Relaxed structures: Im-3m Li(110) on Im-3m Fe(110)

4 cells of Li(110) on 6 of Fe(110), with [1-13] along [001]; the film is strained by +4.3% and −2.9% in the plane and −1.3% along its normal. The learned potential PET-MAD placed the film on the substrate, for up to three pairs of terminations. DFT then relaxed up to 6 Å on each side of the interface, with the rest of the substrate held and the rest of the film rigid, and the same atoms of each slab alone.

The interface (Fe36Li20), relaxed in r2SCAN+rVV10:
56
Lattice="-3.2966 -4.6621 0 4.1208 -4.6621 0 0 0 35.84" pbc="T T F"
Fe -1.648 -5.828 6.825
Fe 0.824 -5.828 6.825
Fe -2.473 -3.497 6.825
Fe 0 -3.497 6.825
Fe 2.473 -3.497 6.825
Fe -0.824 -1.165 6.825
Fe 0 -6.993 8.844
Fe -0.824 -4.662 8.844
Fe 1.648 -4.662 8.844
Fe -1.648 -2.331 8.844
Fe 0.824 -2.331 8.844
Fe 0 0 8.844
Fe -1.648 -5.828 10.863
Fe 0.824 -5.828 10.863
Fe -2.473 -3.497 10.863
Fe 0 -3.497 10.863
Fe 2.473 -3.497 10.863
Fe -0.824 -1.165 10.863
Fe 0 -6.994 12.884
Fe 2.472 -6.993 12.885
Fe -0.825 -4.662 12.883
Fe 1.648 -4.661 12.885
Fe 4.12 -4.661 12.884
Fe 0.824 -2.329 12.882
Fe 1.644 -8.159 14.906
Fe -1.651 -5.828 14.902
Fe 0.818 -5.831 14.902
Fe 3.299 -5.822 14.905
Fe 0.003 -3.492 14.896
Fe 2.473 -3.494 14.907
Fe 1.639 -4.689 16.91
Fe -0.838 -4.63 16.897
Fe -1.639 -2.321 16.909
Fe 0.843 -2.345 16.936
Fe 0.819 -9.315 16.957
Fe -0.012 -6.989 16.958
Li 1.468 -7.732 19.234
Li -0.197 -1.524 19.245
Li -0.549 -5.374 19.297
Li 1.937 -3.781 19.27
Li 1.675 -5.767 21.775
Li -3.066 -4.597 21.849
Li -0.385 -3.428 21.797
Li -1.006 -6.929 21.88
Li 1.37 -7.509 24.24
Li -0.69 -5.178 24.24
Li 1.988 -4.013 24.24
Li -0.072 -1.682 24.24
Li -1.001 -6.923 26.632
Li 1.678 -5.758 26.632
Li -3.061 -4.592 26.632
Li -0.382 -3.427 26.632
Li 1.358 -7.501 28.969
Li -0.703 -5.17 28.969
Li 1.976 -4.004 28.969
Li -0.084 -1.673 28.969

The strained slab of Im-3m Li(110) alone (Li20), relaxed in r2SCAN+rVV10:
20
Lattice="-3.2966 -4.6621 0 4.1208 -4.6621 0 0 0 23.04" pbc="T T F"
Li 1.309 -7.486 6.801
Li -0.754 -5.157 6.796
Li 1.923 -3.986 6.8
Li -0.137 -1.655 6.796
Li -1.015 -6.906 9.136
Li 1.659 -5.739 9.141
Li -3.08 -4.578 9.138
Li -0.403 -3.408 9.134
Li 1.364 -7.495 11.516
Li -0.697 -5.164 11.516
Li 1.982 -3.999 11.516
Li -0.079 -1.668 11.516
Li -1.007 -6.909 13.908
Li 1.672 -5.744 13.908
Li -3.067 -4.578 13.908
Li -0.389 -3.413 13.908
Li 1.351 -7.487 16.244
Li -0.709 -5.156 16.244
Li 1.97 -3.99 16.244
Li -0.091 -1.659 16.244
